Relaxed crystal structures

NiNbF6 (P-1), relaxed in r2SCAN+U:
{"group": "P-1", "cell": {"a": 5.199, "b": 5.045, "c": 5.421, "alpha": 64.34, "beta": 90.6, "gamma": 60}, "sites": [["Ni", "1a", 0, 0, 0], ["Nb", "1f", 0.5, 0, 0.5], ["F", "2i", 0.1192, 0.1274, 0.2617], ["F", "2i", 0.2576, 0.1165, 0.7629], ["F", "2i", 0.3665, 0.4928, 0.2487]]}

Ag3Cr2F12 (P-31m), relaxed in r2SCAN+U:
{"group": "P-31m", "cell": {"a": 9.327, "c": 4.792}, "sites": [["Cr", "2d", "1/3", "2/3", 0.5], ["Ag", "3f", 0.5, 0, 0], ["F", "12l", 0.5037, 0.6786, 0.273]]}

Ag3Cr2F12 (C2/m), relaxed in r2SCAN+U:
{"group": "C2/m", "cell": {"a": 10.052, "b": 14.356, "c": 4.799, "beta": 95.81}, "sites": [["Ag", "2a", 0, 0, 0], ["Ag", "4e", 0.25, 0.25, 0], ["Cr", "4h", 0, 0.1881, 0.5], ["F", "8j", 0.0729, 0.281, 0.7428], ["F", "8j", 0.0864, 0.0985, 0.747], ["F", "8j", 0.1538, 0.1785, 0.308]]}
